Relaxed structures: RbCuFCl2

In RbCuFCl2, one F atom in 6 was replaced by O, S or Br. All runs used one cell of 30 atoms, in which the atoms and the lattice relaxed.

RbCuFCl2 (I4/mcm), relaxed in HSE06:
{"group": "I4/mcm", "cell": {"a": 7.662, "c": 7.785}, "sites": [["Cl", "8h", 0.2046, 0.2954, 0], ["Cu", "4d", 0, 0.5, 0], ["F", "4b", 0, 0.5, 0.25], ["Rb", "4a", 0, 0, 0.25]]}

O substituting for F in RbCuFCl2 (I4/mcm), 1 in 6, relaxed in r2SCAN:
30
Lattice="-0.0237 7.5041 0.0751 7.5041 -0.0237 -0.0751 3.8586 3.6218 -11.457" pbc="T T T"
Cl 9.227 5.122 -11.414
Cu 7.607 3.611 -11.319
Cl 9.827 8.872 -11.281
Cl 6.073 9.495 -11.338
O 7.188 4.03 -9.583
Rb 4.11 3.82 -9.543
Rb 7.397 7.108 -9.543
F 4.043 7.175 -9.513
Cl 9.051 9.648 -8.052
Cu 7.536 3.682 -7.825
Cl 9.753 5.826 -7.672
Cu 3.826 7.392 -7.59
Cl 5.368 8.969 -7.597
Cl 5.999 5.219 -7.327
F 7.772 3.446 -5.895
Rb 3.583 3.493 -5.759
Rb 7.725 7.635 -5.759
F 3.612 7.606 -5.677
Cl 5.31 5.908 -3.967
Cl 5.958 2.12 -3.903
Cu 7.537 3.681 -3.935
Cl 1.594 5.284 -3.828
Cu 3.754 7.464 -3.717
Cl 2.217 1.521 -3.613
F 7.36 3.858 -2
Rb 3.93 3.84 -1.908
Rb 7.378 7.288 -1.908
F 3.884 7.333 -1.735
Cl 1.555 2.182 -0.259
Cu 0.009 3.728 0.003

O substituting for F in RbCuFCl2 (I4/mcm), 1 in 6, relaxed in PBEsol:
30
Lattice="-0.0295 7.3663 0.063 7.3663 -0.0295 -0.063 3.7658 3.571 -11.4983" pbc="T T T"
Cu 7.451 3.551 -11.354
Cl 9.051 5.062 -11.444
Cl 5.911 9.318 -11.381
Cl 9.605 8.735 -11.3
Rb 4.015 3.771 -9.577
O 7.032 3.971 -9.615
Rb 7.232 6.987 -9.577
F 3.959 7.043 -9.546
Cl 8.886 9.454 -8.078
Cu 7.385 3.617 -7.854
Cl 9.539 5.705 -7.698
Cu 3.738 7.265 -7.625
Cl 5.268 8.83 -7.635
Cl 5.856 5.146 -7.361
F 7.62 3.382 -5.908
Rb 3.498 3.424 -5.779
Rb 7.579 7.504 -5.779
F 3.513 7.49 -5.715
Cl 5.214 5.788 -4.009
Cl 5.824 2.064 -3.911
Cu 7.386 3.616 -3.945
Cl 1.573 5.208 -3.848
Cu 3.674 7.329 -3.738
Cl 2.158 1.507 -3.604
F 7.204 3.798 -2.005
Rb 3.864 3.788 -1.914
Rb 7.215 7.139 -1.914
F 3.825 7.178 -1.737
Cl 1.537 2.129 -0.268
Cu 0.005 3.661 0

O substituting for F in RbCuFCl2 (I4/mcm), 1 in 6, relaxed in HSE06:
30
Lattice="-0.0147 7.7247 0.0826 7.7247 -0.0147 -0.0826 3.988 3.7219 -11.4507" pbc="T T T"
Cl 9.466 5.202 -11.364
Cu 7.833 3.73 -11.296
Cl 10.188 9.084 -11.315
Cl 6.345 9.821 -11.282
O 7.382 4.18 -9.582
Rb 4.28 3.927 -9.536
Rb 7.635 7.282 -9.536
F 4.159 7.403 -9.513
Cl 9.265 10.007 -8.125
Cu 7.758 3.804 -7.839
Cl 10.102 6.054 -7.667
Cu 3.953 7.609 -7.582
Cl 5.493 9.185 -7.585
Cl 6.24 5.322 -7.324
F 8.016 3.546 -5.966
Rb 3.678 3.601 -5.753
Rb 7.961 7.884 -5.753
F 3.76 7.802 -5.677
Cl 6.189 2.242 -3.92
Cu 7.771 3.791 -3.946
Cl 5.436 6.126 -3.915
Cl 1.595 5.387 -3.837
Cu 3.883 7.679 -3.699
Cl 2.339 1.513 -3.627
F 7.611 3.951 -1.983
Rb 4.044 3.949 -1.915
Rb 7.613 7.518 -1.915
F 4.001 7.561 -1.667
Cl 1.565 2.287 -0.238
Cu 0.018 3.834 0.003

S substituting for F in RbCuFCl2 (I4/mcm), 1 in 6, relaxed in r2SCAN:
30
Lattice="0.0018 7.4843 -0.0756 7.4843 0.0018 0.0756 3.6195 3.8666 -11.8415" pbc="T T T"
Cu 3.633 7.588 -11.861
Cl 5.192 6.029 -11.614
Rb 3.606 3.646 -9.855
Rb 7.574 7.614 -9.855
F 3.469 7.752 -9.878
S 7.825 3.396 -9.804
Cl 5.814 5.406 -8.101
Cu 3.672 7.549 -7.913
Cl 5.237 9.109 -7.909
Cl 9.596 5.985 -7.833
Cu 7.342 3.879 -7.7
Cl 8.903 9.804 -7.533
F 3.829 7.391 -5.958
Rb 3.875 4.002 -5.87
Rb 7.218 7.346 -5.87
F 7.126 4.094 -5.783
Cl 2.075 1.659 -4.251
Cl 1.512 5.373 -3.951
Cu 3.638 7.582 -4.024
Cl 5.845 2.225 -3.875
Cu 7.418 3.802 -3.841
Cl 5.191 6.029 -3.687
F 3.397 7.824 -2.085
Rb 3.505 3.596 -2.006
Rb 7.624 7.716 -2.006
F 7.647 3.573 -1.906
Cl 5.951 5.27 -0.193
Cu 3.647 0.088 -0.07
Cl 5.263 1.585 -0.073
Cl 2.151 5.956 -0.149

S substituting for F in RbCuFCl2 (I4/mcm), 1 in 6, relaxed in PBEsol:
30
Lattice="0.0324 7.3542 -0.0638 7.3542 0.0324 0.0638 3.5914 3.7952 -11.8623" pbc="T T T"
Cu 3.612 7.459 -11.869
Cl 5.161 5.91 -11.643
Rb 3.594 3.598 -9.877
Rb 7.473 7.477 -9.877
F 3.462 7.61 -9.887
S 7.743 3.328 -9.821
Cl 5.717 5.355 -8.142
Cl 9.457 5.897 -7.854
Cu 3.666 7.405 -7.917
Cl 5.207 8.968 -7.918
Cu 7.231 3.84 -7.737
Cl 8.816 9.642 -7.606
F 3.823 7.248 -5.954
Rb 3.846 3.956 -5.88
Rb 7.116 7.226 -5.88
F 7.015 4.056 -5.82
Cl 2.034 1.651 -4.29
Cl 1.524 5.285 -3.953
Cu 3.612 7.459 -4.017
Cl 5.754 2.193 -3.889
Cu 7.306 3.765 -3.859
Cl 5.151 5.921 -3.667
F 3.35 7.722 -2.075
Rb 3.46 3.525 -2.011
Rb 7.546 7.612 -2.011
F 7.515 3.556 -1.904
Cl 5.837 5.234 -0.154
Cu 3.582 0.103 -0.063
Cl 5.196 1.577 -0.052
Cl 2.14 5.843 -0.116

S substituting for F in RbCuFCl2 (I4/mcm), 1 in 6, relaxed in HSE06:
30
Lattice="0.0353 7.7087 -0.0753 7.7087 0.0353 0.0753 3.7457 3.9983 -11.8272" pbc="T T T"
Cu 3.763 7.844 -11.838
Cl 5.33 6.277 -11.654
Rb 3.752 3.842 -9.858
Rb 7.765 7.855 -9.858
F 3.639 7.968 -9.883
S 8.187 3.42 -9.767
Cl 6.078 5.529 -8.152
Cu 3.81 7.797 -7.9
Cl 5.372 9.365 -7.884
Cl 9.95 6.27 -7.809
Cu 7.586 4.021 -7.701
Cl 9.17 10.181 -7.608
Rb 4.026 4.153 -5.86
Rb 7.454 7.581 -5.86
F 3.955 7.652 -5.932
F 7.366 4.241 -5.804
Cl 2.176 1.687 -4.273
Cu 3.772 7.835 -4.025
Cl 6.084 2.375 -3.857
Cl 1.523 5.487 -3.932
Cu 7.638 3.969 -3.826
Cl 5.327 6.281 -3.708
F 3.54 8.067 -2.108
Rb 3.63 3.705 -2.006
Rb 7.902 7.977 -2.006
F 7.834 3.773 -1.862
Cu 3.803 0.06 -0.059
Cl 6.171 5.436 -0.113
Cl 2.312 6.218 -0.093
Cl 5.354 1.586 -0.018

Br substituting for F in RbCuFCl2 (I4/mcm), 1 in 6, relaxed in r2SCAN:
{"group": "I-42m", "cell": {"a": 7.418, "c": 24.494}, "sites": [["Br", "2b", 0, 0, 0.5], ["Cl", "8i", 0.2101, 0.2101, 0.0838], ["Cl", "8i", 0.2112, 0.2112, 0.4062], ["Cl", "8i", 0.2124, 0.2124, 0.7532], ["Cu", "4e", 0, 0, 0.0828], ["Cu", "4e", 0, 0, 0.2438], ["Cu", "4e", 0, 0, 0.4017], ["F", "2a", 0, 0, 0], ["F", "4e", 0, 0, 0.1649], ["F", "4e", 0, 0, 0.3227], ["Rb", "4c", 0, 0.5, 0], ["Rb", "8h", 0, 0.5, 0.169]]}

Br substituting for F in RbCuFCl2 (I4/mcm), 1 in 6, relaxed in PBEsol:
{"group": "I-42m", "cell": {"a": 7.284, "c": 24.551}, "sites": [["Br", "2b", 0, 0, 0.5], ["Cl", "8i", 0.2121, 0.2121, 0.0836], ["Cl", "8i", 0.2129, 0.2129, 0.4073], ["Cl", "8i", 0.2144, 0.2144, 0.7531], ["Cu", "4e", 0, 0, 0.0829], ["Cu", "4e", 0, 0, 0.2442], ["Cu", "4e", 0, 0, 0.4023], ["F", "2a", 0, 0, 0], ["F", "4e", 0, 0, 0.1651], ["F", "4e", 0, 0, 0.3233], ["Rb", "4c", 0, 0.5, 0], ["Rb", "8h", 0, 0.5, 0.1688]]}

Br substituting for F in RbCuFCl2 (I4/mcm), 1 in 6, relaxed in HSE06:
{"group": "I-42m", "cell": {"a": 7.642, "c": 24.474}, "sites": [["Br", "2b", 0, 0, 0.5], ["Cl", "8i", 0.203, 0.203, 0.4062], ["Cl", "8i", 0.2042, 0.2042, 0.0837], ["Cl", "8i", 0.2052, 0.2052, 0.7553], ["Cu", "4e", 0, 0, 0.0825], ["Cu", "4e", 0, 0, 0.2425], ["Cu", "4e", 0, 0, 0.4012], ["F", "2a", 0, 0, 0], ["F", "4e", 0, 0, 0.1643], ["F", "4e", 0, 0, 0.321], ["Rb", "4c", 0, 0.5, 0], ["Rb", "8h", 0, 0.5, 0.1685]]}
